Relaxed surfaces of Hf5Ge4 (Pnma)

Miller indices refer to the conventional cell with roughly a = 7.0 Å, b = 13.4 Å, c = 7.1 Å. A slab's termination, or an adsorbate's site, needn't be the most stable one. Unless it was free, the lattice is the bulk crystal's, which may come from another functional.

A (120) slab (48 Ge and 60 Hf atoms), relaxed in r2SCAN:
108
Lattice="7.1046 0 0 0 19.4265 0 0 0 29.0129" pbc="T T F"
Ge 6.197 14.587 7.236
Ge 6.708 18.648 7.74
Hf 5.914 11.887 7.827
Hf 4.92 16.783 7.83
Hf 3.542 14.074 7.998
Ge 4.67 4.315 8.08
Hf 4.933 1.274 8.392
Ge 3.07 8.152 8.446
Ge 6.983 9.48 8.473
Hf 2.208 10.995 8.554
Ge 0.991 13.47 8.658
Hf 7.104 3.651 8.759
Hf 1.125 16.453 8.844
Hf 2.47 5.635 9.05
Hf 5.629 6.749 8.96
Ge 2.688 2.935 9.117
Ge 3.334 18.55 9.109
Hf 1.171 0.677 9.186
Ge 4.327 12.272 9.908
Hf 4.733 9.515 10.067
Hf 5.903 14.455 10.076
Ge 3.728 15.933 10.19
Hf 7.099 11.59 10.543
Ge 6.132 1.886 10.627
Hf 5.865 18.173 10.572
Ge 0.341 5.69 10.653
Hf 1.236 8.414 10.678
Ge 3.735 7.016 10.991
Hf 4.816 4.259 11.099
Hf 3.582 1.124 11.183
Hf 2.245 13.834 11.204
Ge 2.505 10.857 11.273
Hf 1.267 3.204 11.531
Ge 0.257 16.103 11.587
Hf 2.331 17.721 11.589
Ge 0.813 0.484 11.856
Ge 6.279 9.663 12.298
Hf 5.919 6.94 12.502
Hf 4.758 11.857 12.605
Ge 6.855 13.463 12.603
Hf 3.534 9.017 12.958
Hf 4.823 15.757 12.961
Ge 4.584 18.738 12.97
Hf 2.312 5.887 13.059
Ge 3.326 3.143 13.154
Ge 6.865 4.457 13.373
Hf 5.863 1.73 13.558
Ge 1.016 8.313 13.608
Hf 1.231 11.321 13.676
Hf 7.093 18.028 13.665
Ge 3.321 13.624 13.948
Hf 2.357 0.656 14.03
Hf 1.204 15.178 14.034
Ge 2.732 17.388 14.276
Ge 4.373 7.121 14.737
Hf 4.748 4.427 14.983
Hf 5.9 9.331 14.979
Ge 3.784 10.885 15.065
Hf 0.012 6.481 15.348
Hf 5.874 13.188 15.337
Ge 6.088 16.196 15.405
Hf 1.241 3.353 15.455
Ge 0.24 0.625 15.64
Ge 3.778 1.94 15.859
Ge 2.521 5.771 16.043
Hf 4.793 18.622 15.954
Hf 2.282 8.752 16.052
Hf 3.571 15.492 16.054
Ge 0.25 11.046 16.41
Hf 2.346 12.652 16.408
Hf 1.186 17.569 16.511
Ge 0.826 14.846 16.715
Ge 6.292 4.598 17.157
Hf 4.774 6.788 17.424
Ge 6.847 8.406 17.426
Hf 5.837 1.878 17.481
Ge 4.6 13.651 17.74
Hf 3.523 3.959 17.83
Hf 4.86 10.675 17.809
Hf 2.289 0.823 17.914
Ge 3.37 17.493 18.021
Hf 5.869 16.095 18.335
Ge 0.972 3.197 18.386
Hf 1.239 6.336 18.441
Ge 6.763 18.819 18.36
Hf 0.006 12.919 18.47
Ge 3.377 8.576 18.823
Hf 1.202 10.054 18.937
Hf 2.371 14.994 18.946
Ge 2.777 12.237 19.105
Hf 5.934 4.405 19.827
Ge 4.417 2.148 19.896
Ge 3.77 5.959 19.904
Hf 4.635 18.874 19.963
Hf 1.476 17.76 20.053
Hf 5.979 8.056 20.169
Hf 0.001 1.432 20.254
Ge 6.113 11.039 20.355
Hf 4.896 13.514 20.459
Ge 0.121 15.029 20.54
Hf 2.172 3.809 20.621
Ge 4.034 16.357 20.567
Ge 2.434 0.767 20.933
Hf 3.563 10.435 21.015
Hf 2.185 7.726 21.183
Hf 1.191 12.622 21.186
Ge 0.396 5.861 21.273
Ge 0.907 9.922 21.777

A (101) slab (48 Ge and 60 Hf atoms), relaxed in r2SCAN:
108
Lattice="9.9922 0 0 0 13.4133 0 0 0 29.4181" pbc="T T F"
Ge 8.345 10.06 7.454
Ge 2.728 3.353 7.91
Ge 0.029 3.353 7.977
Ge 0.549 7.378 8.277
Ge 0.549 12.742 8.277
Hf 4.7 1.672 8.399
Hf 4.7 5.035 8.399
Ge 6.112 7.294 8.429
Ge 6.112 12.826 8.429
Hf 8.284 1.355 8.498
Hf 8.284 5.352 8.498
Hf 3.205 7.687 8.5
Hf 3.205 12.433 8.5
Hf 0.825 10.06 8.593
Hf 5.882 10.06 8.61
Ge 6.556 3.353 9.419
Hf 1.466 1.571 9.575
Hf 1.466 5.136 9.575
Hf 8.315 8.318 9.59
Hf 8.315 11.802 9.59
Ge 3.327 10.06 9.716
Ge 3.739 0.617 10.689
Hf 4.039 3.353 10.721
Hf 9.027 3.353 10.685
Ge 3.739 6.09 10.689
Ge 9.128 0.553 10.935
Ge 9.128 6.154 10.935
Hf 5.098 8.332 11.138
Hf 5.098 11.788 11.138
Hf 1.658 8.018 11.228
Ge 9.792 10.06 11.215
Hf 1.658 12.102 11.228
Ge 7.137 10.06 11.293
Hf 6.481 1.366 11.479
Hf 6.481 5.34 11.479
Ge 1.585 3.353 11.842
Ge 3.37 10.06 12.428
Hf 8.448 8.006 12.975
Hf 8.448 12.114 12.975
Ge 7.758 3.353 13.111
Hf 9.867 1.67 13.202
Ge 5.131 3.353 13.161
Hf 9.867 5.036 13.202
Hf 3.241 1.337 13.253
Hf 3.241 5.369 13.253
Ge 5.813 7.255 13.484
Ge 5.813 12.865 13.484
Hf 0.904 10.06 13.716
Hf 5.936 10.06 13.735
Ge 1.166 7.26 13.859
Ge 1.166 12.86 13.859
Ge 1.6 3.353 14.584
Hf 3.467 8.357 14.554
Hf 3.467 11.763 14.554
Ge 8.392 10.06 14.834
Hf 6.525 1.65 14.864
Hf 6.525 5.056 14.864
Ge 8.826 0.553 15.559
Ge 8.826 6.154 15.559
Hf 4.056 3.353 15.683
Hf 9.088 3.353 15.702
Ge 4.179 0.548 15.934
Ge 4.179 6.159 15.934
Hf 6.751 8.044 16.165
Hf 0.125 8.377 16.216
Hf 0.125 11.743 16.216
Hf 6.751 12.076 16.165
Ge 2.234 10.06 16.308
Ge 4.861 10.06 16.257
Hf 1.545 1.299 16.443
Hf 1.545 5.407 16.443
Ge 6.622 3.353 16.99
Ge 8.408 10.06 17.576
Hf 3.512 8.073 17.939
Hf 3.512 12.047 17.939
Ge 2.855 3.353 18.125
Hf 8.334 1.312 18.19
Ge 0.2 3.353 18.203
Hf 8.334 5.395 18.19
Hf 4.894 1.625 18.28
Hf 4.894 5.081 18.28
Ge 0.864 7.259 18.483
Ge 0.864 12.861 18.483
Ge 6.253 7.324 18.729
Hf 0.965 10.06 18.733
Hf 5.954 10.06 18.697
Ge 6.253 12.796 18.729
Ge 6.665 3.353 19.702
Hf 1.677 1.611 19.828
Hf 1.677 5.096 19.828
Hf 8.526 8.277 19.843
Hf 8.526 11.842 19.843
Ge 3.436 10.06 19.999
Hf 4.11 3.353 20.808
Hf 9.167 3.353 20.825
Hf 6.787 0.98 20.918
Hf 6.787 5.727 20.918
Hf 1.708 8.062 20.92
Hf 1.708 12.058 20.92
Ge 3.881 0.587 20.989
Ge 3.881 6.12 20.989
Hf 5.292 8.379 21.019
Hf 5.292 11.741 21.019
Ge 9.443 0.671 21.141
Ge 9.443 6.036 21.141
Ge 9.963 10.06 21.441
Ge 7.264 10.06 21.508
Ge 1.647 3.353 21.965

A (122) slab (64 Ge and 80 Hf atoms), relaxed in r2SCAN with the first 55 atoms held:
144
Lattice="15.1787 0 0 3.3254 15.3912 0 0 0 27.0117" pbc="T T F"
Hf 6.706 10.571 11.29
Hf 5.901 5.389 11.526
Hf 2.783 6.36 11.536
Ge 12.946 8.781 11.572
Ge 12.209 11.732 11.849
Hf 7.193 14.153 11.884
Hf 4.076 15.124 11.895
Hf 3.27 9.943 12.13
Ge 4.62 12.376 12.136
Ge 15.166 5.762 12.197
Hf 7.961 7.594 12.221
Ge 14.253 1.852 12.337
Ge 3.926 3.828 12.317
Hf 1.31 3.371 12.363
Hf 8.34 1.103 12.507
Ge 11.515 4.472 12.605
Hf 15.55 8.445 12.601
Hf 14.295 13.567 12.629
Ge 16.026 11.127 12.815
Hf 8.899 4.741 12.976
Hf 10.373 9.778 13.064
Ge 16.718 14.868 13.054
Hf 11.457 1.759 13.223
Ge 8.437 12.06 13.232
Hf 12.93 6.796 13.311
Ge 5.804 0.41 13.471
Hf 6.28 3.092 13.685
Ge 10.314 7.065 13.682
Hf 10.86 13.361 13.657
Hf 13.49 10.434 13.779
Hf 5.341 8.166 13.923
Ge 7.577 9.685 13.949
Ge 2.725 7.71 13.97
Hf 13.869 3.943 14.066
Ge 6.664 5.775 14.09
Hf 3.381 1.594 14.157
Ge 5.356 14.552 14.15
Hf 5.901 11.804 14.392
Hf 2.783 12.775 14.402
Ge 12.946 15.196 14.438
Ge 8.884 2.756 14.715
Hf 3.868 5.177 14.75
Hf 15.929 6.148 14.761
Hf 15.123 0.967 14.996
Ge 1.295 3.4 15.002
Ge 15.166 12.177 15.063
Hf 7.961 14.009 15.087
Ge 14.253 8.267 15.203
Hf 16.488 9.786 15.23
Ge 3.926 10.243 15.183
Hf 8.34 7.518 15.373
Hf 10.97 4.591 15.495
Ge 11.515 10.887 15.471
Hf 15.55 14.86 15.467
Ge 12.7 2.151 15.681
Ge 11.705 14.63 7.464
Ge 9.099 3.022 7.732
Hf 9.787 5.578 8.021
Ge 10.837 12.268 8.034
Hf 10.611 0.608 8.172
Hf 8.671 10.709 8.244
Ge 5.167 1.704 8.328
Ge 9.91 8.289 8.29
Ge 6.121 10.084 8.262
Hf 2.125 6.447 8.436
Ge 12.657 2.602 8.7
Hf 6.697 4.065 8.694
Hf 9.171 14.433 8.701
Ge 12.263 5.281 8.864
Ge 4.732 6.051 8.857
Hf 2.87 0.059 9.03
Hf 4.026 8.811 9.115
Hf 7.18 7.721 9.188
Ge 3.474 14.675 9.221
Hf 7.92 1.201 9.306
Ge 17.423 10.844 9.388
Ge 7.181 12.822 9.438
Hf 4.567 12.167 9.463
Hf 3.428 3.612 9.565
Hf 11.603 10.159 9.551
Ge 14.961 13.608 9.602
Hf 0.489 1.969 9.656
Ge 16.051 4.671 9.823
Hf 12.316 13.552 9.934
Hf 14.29 6.986 9.98
Ge 16.577 8.508 9.995
Hf 13.012 0.488 10.339
Hf 10.329 3.326 10.305
Ge 8.449 5.621 10.348
Hf 14.712 10.876 10.532
Ge 9.146 9.327 10.59
Hf 10.849 6.883 10.822
Hf 9.588 12.044 10.791
Ge 10.31 0.538 10.867
Hf 13.499 3.992 10.899
Hf 5.363 1.743 11.062
Ge 7.578 3.239 11.144
Hf 17.158 12.947 11.088
Ge 10.057 14.723 11.193
Ge 2.734 1.364 11.281
Ge 5.309 8.111 11.3
Hf 7.094 0.776 15.886
Ge 13.362 5.913 15.923
Hf 8.808 11.139 15.912
Ge 5.126 3.13 16.119
Hf 11.502 8.145 16.065
Hf 12.948 13.221 16.143
Ge 5.705 6.851 16.363
Hf 7.566 4.374 16.495
Ge 10.293 13.418 16.496
Hf 6.217 9.542 16.666
Ge 4.316 0.752 16.763
Hf 10.215 1.457 16.785
Hf 3.213 7.968 16.774
Ge 17.937 14.046 16.853
Hf 5.338 14.769 16.851
Hf 13.869 10.34 17.039
Hf 14.612 3.839 17.138
Ge 6.53 12.295 17.145
Ge 9.723 6.188 17.198
Hf 2.601 2.83 17.252
Hf 3.764 11.526 17.4
Ge 1.898 5.54 17.475
Hf 15.92 12.489 17.591
Hf 15.055 7.484 17.653
Ge 8.803 9.252 17.856
Hf 13.197 0.766 18.018
Hf 4.607 5.044 18.007
Ge 16.616 9.838 17.994
Ge 0.539 1.471 18.05
Ge 11.955 3.203 18.126
Hf 11.053 11.033 18.157
Hf 8.427 14.05 18.184
Ge 14.288 14.642 18.191
Ge 8.133 1.981 18.257
Hf 12.256 5.887 18.368
Hf 7.403 6.883 18.424
Hf 11.463 14.646 18.575
Hf 5.602 2.124 18.692
Ge 12.602 8.629 18.73
Ge 13.294 12.381 18.828
Hf 9.536 4.27 18.952
Hf 10.239 7.596 19.426
Ge 6.793 4.514 19.478

A (131) slab (64 Ge and 80 Hf atoms), relaxed in r2SCAN:
144
Lattice="9.9922 0 0 4.8298 20.1131 0 0 0 29.6128" pbc="T T F"
Ge 8.164 3.097 7.32
Hf 8.358 0.43 7.777
Hf 9.737 5.015 8.158
Hf 0.775 2.109 8.403
Hf 5.813 2.201 8.447
Hf 6.584 5.254 8.689
Hf 6.258 19.161 8.796
Hf 9.949 19.237 8.808
Ge 3.289 1.312 8.874
Ge 8.798 7.248 9.02
Ge 4.089 6.804 9.157
Ge 7.627 10.93 9.428
Hf 6.389 8.362 9.453
Ge 5.653 16.572 9.515
Ge 10.594 16.78 9.492
Ge 5.143 10.959 9.552
Hf 3.436 4.029 9.682
Hf 13.147 17.841 9.833
Ge 3.566 14.682 9.872
Ge 7.082 0.311 10.138
Hf 8.372 2.762 10.13
Hf 6.485 13.507 10.149
Ge 9.673 0.355 10.223
Ge 9.138 14.447 10.176
Ge 10.8 4.174 10.306
Hf 11.46 7.043 10.345
Ge 11.51 10.015 10.441
Ge 6.03 3.779 10.774
Hf 9.67 12 10.756
Hf 8.067 16.735 10.771
Ge 8.105 19.455 10.832
Hf 3.928 9.047 11.083
Hf 9.029 9.042 11.094
Hf 3.357 12.267 11.197
Hf 4.943 1.369 11.325
Hf 8.206 5.699 11.405
Hf 1.674 1.699 11.575
Hf 4.843 6.005 11.676
Hf 11.504 15.307 11.749
Hf 10.668 18.538 11.723
Hf 5.657 18.553 11.731
Hf 6.492 10.724 11.996
Hf 4.909 15.54 12.039
Ge 6.63 8.054 12.084
Ge 3.805 3.504 12.487
Ge 13.142 17.744 12.512
Ge 9.147 3.257 12.653
Hf 8.394 0.406 12.791
Hf 1.518 4.772 12.808
Ge 5.654 13.118 12.815
Ge 2.755 7.247 12.852
Ge 10.074 7.218 12.858
Ge 11.004 12.818 12.959
Hf 8.274 13.983 12.971
Ge 8.771 10.957 13.242
Hf 11.45 9.788 13.342
Ge 9.612 16.622 13.326
Ge 7.007 16.598 13.353
Ge 4.088 10.666 13.46
Hf 8.207 19.057 13.489
Hf 6.504 3.317 13.62
Ge 5.746 0.482 13.679
Ge 1.117 0.243 13.87
Ge 6.592 6.094 13.863
Hf 4.851 8.273 14.188
Ge 13.159 15.756 14.151
Hf 3.286 13.065 14.312
Hf 8.253 8.537 14.505
Hf 4.085 5.313 14.622
Hf 9.054 5.32 14.58
Hf 4.963 17.818 14.615
Hf 3.333 2.013 14.74
Hf 11.489 18.1 14.872
Hf 9.859 2.296 14.998
Hf 5.768 14.793 15.033
Hf 10.737 14.8 14.991
Hf 6.569 11.576 15.108
Hf 11.536 7.048 15.301
Hf 9.971 11.84 15.424
Ge 1.662 4.357 15.462
Ge 8.23 14.019 15.75
Ge 13.705 19.87 15.743
Ge 9.076 19.631 15.934
Hf 8.318 16.797 15.993
Hf 6.615 1.056 16.124
Ge 10.734 9.447 16.153
Ge 5.21 3.491 16.287
Ge 7.815 3.516 16.26
Hf 3.372 10.326 16.271
Ge 6.051 9.156 16.37
Hf 6.548 6.13 16.642
Ge 3.818 7.295 16.653
Ge 9.168 6.995 16.798
Ge 4.748 12.896 16.755
Ge 12.067 12.866 16.761
Hf 13.304 15.341 16.805
Hf 6.428 19.708 16.821
Ge 5.675 16.857 16.96
Ge 1.679 2.369 17.101
Ge 11.017 16.61 17.126
Ge 8.192 12.059 17.529
Hf 9.913 4.573 17.573
Hf 8.33 9.389 17.617
Hf 4.153 1.575 17.89
Hf 9.165 1.56 17.882
Hf 3.318 4.806 17.864
Hf 9.978 14.108 17.936
Hf 13.148 18.414 18.038
Hf 6.615 14.415 18.208
Hf 9.878 18.744 18.288
Hf 11.465 7.846 18.416
Hf 5.793 11.071 18.519
Hf 10.894 11.067 18.53
Ge 6.717 0.658 18.781
Hf 6.755 3.378 18.842
Ge 8.792 16.334 18.838
Hf 5.152 8.113 18.857
Ge 3.312 10.098 19.172
Hf 3.362 13.07 19.268
Ge 4.022 15.939 19.307
Ge 5.684 5.666 19.437
Ge 5.149 19.759 19.39
Hf 8.337 6.606 19.464
Hf 6.45 17.351 19.483
Ge 7.74 19.802 19.475
Ge 11.256 5.432 19.741
Hf 1.675 2.272 19.78
Hf 11.386 16.084 19.93
Ge 4.228 3.333 20.12
Ge 9.169 3.541 20.098
Ge 9.679 9.154 20.061
Ge 7.195 9.183 20.185
Hf 8.433 11.751 20.16
Ge 10.733 13.309 20.456
Ge 6.024 12.865 20.593
Ge 11.533 18.801 20.738
Hf 4.873 0.876 20.804
Hf 8.564 0.952 20.817
Hf 8.238 14.86 20.923
Hf 9.009 17.912 21.166
Hf 14.047 18.004 21.21
Hf 5.085 15.098 21.455
Hf 6.464 19.684 21.836
Ge 6.658 17.016 22.293

A (112) slab (64 Ge and 80 Hf atoms), relaxed in r2SCAN with the first 55 atoms held:
144
Lattice="15.1421 0 0 -6.5206 14.3328 0 0 0 27.9396" pbc="T T F"
Ge 8.334 9.048 11.699
Hf -1.326 9.405 11.739
Hf 5.497 9.976 11.976
Ge 6.703 12.484 11.956
Ge 8.708 1.025 12.117
Hf 1.079 2.988 12.077
Ge 1.464 0.236 12.238
Hf -2.956 12.7 12.243
Ge -3.094 7.503 12.296
Hf 1.68 10.772 12.519
Hf 4.002 1.412 12.602
Hf 8.572 3.787 12.622
Hf 3.867 13.195 12.615
Hf -0.551 6.206 12.716
Hf 9.172 11.648 12.93
Hf 11.14 2.11 13.045
Hf 4.755 4.66 13.031
Hf 0.05 14.068 13.024
Hf 6.942 7.082 13.127
Ge -1.464 3.286 13.408
Hf 11.578 5.154 13.403
Ge -3.426 10.351 13.35
Ge 6.434 2.497 13.529
Hf 14.063 0.534 13.569
Ge 1.918 5.371 13.69
Hf 3.124 7.878 13.67
Hf 9.947 8.45 13.907
Ge 0.288 8.807 13.948
Ge 7.463 9.58 14.118
Ge 3.817 10.648 14.091
Hf -0.889 11.262 14.178
Ge 9.093 5.911 14.269
Ge 2.789 3.017 14.462
Hf 6.25 11.998 14.553
Ge 1.544 12.612 14.641
Ge -2.102 13.68 14.613
Ge 11.594 0.12 14.784
Hf 1.934 0.478 14.824
Ge 9.964 3.557 15.041
Hf 8.757 1.049 15.061
Ge 5.448 6.43 15.202
Hf -2.181 8.393 15.162
Hf 0.304 3.773 15.328
Ge -1.796 5.641 15.324
Ge 8.788 12.909 15.381
Hf 4.94 1.845 15.604
Hf 7.127 4.268 15.7
Hf 0.741 6.818 15.687
Hf 5.311 9.192 15.708
Hf -3.811 11.612 15.801
Hf 12.433 2.721 16.015
Hf 3.31 5.14 16.109
Hf 7.88 7.515 16.13
Hf 1.494 10.065 16.117
Hf 3.681 12.488 16.212
Ge 1.912 8.92 7.468
Hf 3.008 11.405 7.803
Ge 0.238 12.439 7.778
Ge 3.8 14.099 7.921
Hf 5.75 0.577 8.026
Ge 2.671 6.518 8.161
Hf 12.694 1.171 8.364
Ge 7.942 1.922 8.447
Ge 4.233 2.81 8.377
Ge 11.601 3.716 8.605
Hf 1.804 4 8.744
Ge 5.672 10.052 8.777
Ge 0.228 1.84 8.9
Ge 9.706 7.352 8.892
Hf 8.994 4.65 9.108
Ge -1.898 9.078 9.052
Hf 0.237 7.375 9.154
Hf -2.086 11.885 9.223
Hf 4.797 5.374 9.333
Hf 0.686 10.357 9.434
Hf 5.37 12.677 9.556
Hf 7.03 7.813 9.737
Hf 3.515 8.662 9.686
Hf 2.722 0.8 9.766
Hf 10.143 1.701 9.945
Hf 12.229 6.277 9.866
Hf 7.94 10.993 9.91
Ge -4.74 12.229 9.928
Hf 1.52 13.614 9.946
Ge -0.238 5.044 10.273
Hf 8.299 14.032 10.328
Ge 3.194 11.392 10.5
Hf 6.321 2.447 10.635
Hf -4.309 9.495 10.575
Ge -1.33 14.286 10.586
Hf 13.299 3.012 10.767
Ge 3.54 3.382 10.836
Ge 7.028 5.224 10.935
Ge 12.327 0.528 11.13
Ge 10.788 4.121 11.07
Hf 2.364 5.86 11.074
Ge -0.443 11.925 11.417
Hf 9.515 6.56 11.519
Ge 4.785 7.205 11.517
Ge 1.221 8.321 11.451
Ge -0.153 1.359 16.301
Ge 10.436 8.75 16.483
Hf 10.806 5.955 16.622
Ge 3.185 7.858 16.62
Hf 8.331 10.593 16.568
Hf -0.109 13.278 16.739
Ge -1.352 10.818 16.794
Hf 6.656 13.84 17.023
Ge -3.036 14.186 17.07
Ge 10.642 0.598 17.229
Ge 7.148 1.759 17.156
Ge 5.782 11.332 17.31
Hf 2.326 2.335 17.356
Ge -0.46 8.478 17.489
Hf 9.554 3.077 17.631
Ge 8.351 5.522 17.85
Ge 1.051 4.786 17.873
Ge 4.729 3.744 17.973
Hf -1.414 6.019 17.957
Hf 5.606 6.505 18.015
Hf -5.578 13.667 17.996
Ge 6.608 9.057 18.311
Ge 2.179 11.893 18.323
Hf -2.919 9.163 18.417
Hf -0.647 2.579 18.548
Ge 12.099 3.976 18.496
Hf 3.807 9.746 18.487
Hf 1.652 7.382 18.653
Hf 5.105 1.057 18.804
Hf -2.532 12.215 18.818
Hf 8.445 0.252 18.947
Hf 9.116 8.085 18.878
Ge -4.992 11.009 18.854
Hf 0.093 10.533 19.152
Hf 7.11 3.565 19.338
Hf 7.522 11.652 19.342
Hf 4.641 12.911 19.276
Hf 11.62 1.564 19.441
Ge 11.522 6.908 19.504
Ge 7.274 14.298 19.73
Ge -0.295 13.211 19.826
Hf 9.889 4.888 20.028
Ge 7.464 6.136 20.178
Ge 9.22 2.316 20.497

A (102) slab (64 Ge and 80 Hf atoms), relaxed in r2SCAN:
144
Lattice="13.4133 0 0 0 15.7463 0 0 0 29.0676" pbc="T T F"
Ge 3.353 11.074 7.497
Hf 1.562 9.353 8.558
Hf 5.145 9.353 8.558
Ge 10.06 5.56 8.702
Hf 1.751 12.874 8.825
Hf 4.956 12.874 8.825
Hf 3.353 15.434 8.778
Ge 0.422 15.242 8.94
Ge 6.285 15.242 8.94
Hf 10.06 8.219 9.021
Hf 1.32 2.02 9.122
Hf 5.387 2.02 9.122
Ge 7.237 7.847 9.102
Ge 12.883 7.847 9.102
Ge 10.06 11.129 9.326
Ge 3.353 3.999 9.677
Hf 1.334 5.878 9.697
Hf 5.373 5.878 9.697
Ge 10.06 15.226 9.707
Ge 3.353 7.865 9.927
Ge 7.337 3.572 10.155
Ge 12.783 3.572 10.155
Hf 8.172 13.18 10.218
Hf 11.948 13.18 10.218
Ge 0.537 11.09 10.31
Ge 6.169 11.09 10.31
Hf 10.06 3.454 10.549
Hf 3.353 10.692 10.477
Hf 8.33 6.083 10.74
Hf 11.79 6.083 10.74
Ge 3.353 1.559 10.823
Ge 3.353 13.413 10.889
Hf 7.867 0.955 10.951
Hf 12.253 0.955 10.951
Hf 8.293 9.725 11.071
Hf 11.827 9.725 11.071
Hf 1.632 15.439 11.489
Hf 5.075 15.439 11.489
Ge 10.06 11.786 11.845
Hf 1.618 3.322 11.933
Hf 5.088 3.322 11.933
Hf 3.353 5.925 11.949
Ge 10.06 7.861 11.914
Hf 1.385 8.601 11.89
Hf 5.321 8.601 11.89
Ge 0.551 5.911 12.273
Ge 6.156 5.911 12.273
Hf 10.06 14.543 12.357
Ge 10.06 1.566 12.533
Ge 7.26 14.352 12.544
Ge 12.859 14.352 12.544
Hf 1.354 12.221 12.648
Hf 5.352 12.221 12.648
Ge 10.06 5.279 12.735
Ge 3.353 10.403 13.116
Hf 7.982 3.564 13.302
Hf 12.137 3.564 13.302
Ge 0.566 1.413 13.435
Ge 6.14 1.413 13.435
Ge 3.353 14.23 13.383
Hf 3.353 1.189 13.625
Ge 7.249 9.83 13.566
Ge 12.871 9.83 13.566
Hf 8.02 7.174 13.95
Hf 12.1 7.174 13.95
Ge 3.353 7.888 13.869
Hf 10.06 9.788 13.853
Hf 8.357 12.382 13.915
Hf 11.763 12.382 13.915
Ge 3.353 3.875 13.999
Hf 8.379 0.354 14.417
Hf 11.741 0.354 14.417
Hf 1.672 5.917 14.651
Hf 5.035 5.917 14.651
Ge 10.06 2.395 15.069
Hf 1.313 14.843 15.118
Hf 5.394 14.843 15.118
Hf 1.65 9.634 15.153
Hf 5.056 9.634 15.153
Hf 3.353 12.229 15.214
Ge 10.06 14.128 15.199
Hf 10.06 5.082 15.442
Ge 0.543 12.187 15.502
Ge 6.164 12.187 15.502
Ge 7.273 4.858 15.633
Ge 12.847 4.858 15.633
Ge 10.06 7.786 15.684
Hf 1.276 2.707 15.766
Hf 5.431 2.707 15.766
Ge 10.06 11.614 15.951
Ge 3.353 0.992 16.332
Hf 8.061 9.795 16.419
Hf 12.059 9.795 16.419
Ge 3.353 4.704 16.535
Ge 0.554 7.665 16.524
Ge 6.153 7.665 16.524
Hf 3.353 7.474 16.711
Ge 7.257 0.359 16.795
Ge 12.863 0.359 16.795
Hf 10.06 0.346 17.119
Hf 8.325 2.949 17.134
Hf 11.795 2.949 17.134
Ge 3.353 10.231 17.223
Hf 8.092 13.416 17.177
Hf 12.028 13.416 17.177
Ge 3.353 14.156 17.154
Hf 8.339 6.578 17.578
Hf 11.781 6.578 17.578
Hf 1.586 12.291 17.997
Hf 5.12 12.291 17.997
Hf 1.161 5.315 18.117
Hf 5.546 5.315 18.117
Ge 10.06 4.711 18.245
Ge 10.06 8.604 18.178
Hf 1.623 0.187 18.328
Hf 5.084 0.187 18.328
Hf 3.353 2.816 18.519
Hf 10.06 11.325 18.59
Hf 1.465 8.836 18.849
Hf 5.241 8.836 18.849
Ge 7.244 10.926 18.758
Ge 12.876 10.926 18.758
Ge 0.63 2.698 18.913
Ge 6.076 2.698 18.913
Ge 10.06 14.152 19.14
Hf 8.041 0.392 19.37
Hf 12.079 0.392 19.37
Ge 10.06 2.272 19.39
Ge 3.353 6.791 19.361
Ge 3.353 10.887 19.742
Hf 8.026 4.251 19.945
Hf 12.093 4.251 19.945
Hf 3.353 13.798 20.047
Ge 0.53 14.169 19.965
Ge 6.176 14.169 19.965
Ge 7.129 6.775 20.128
Ge 12.991 6.775 20.128
Hf 8.458 9.143 20.242
Hf 11.662 9.143 20.242
Hf 10.06 6.583 20.289
Ge 3.353 0.711 20.365
Hf 8.268 12.663 20.509
Hf 11.852 12.663 20.509
Ge 10.06 10.942 21.57
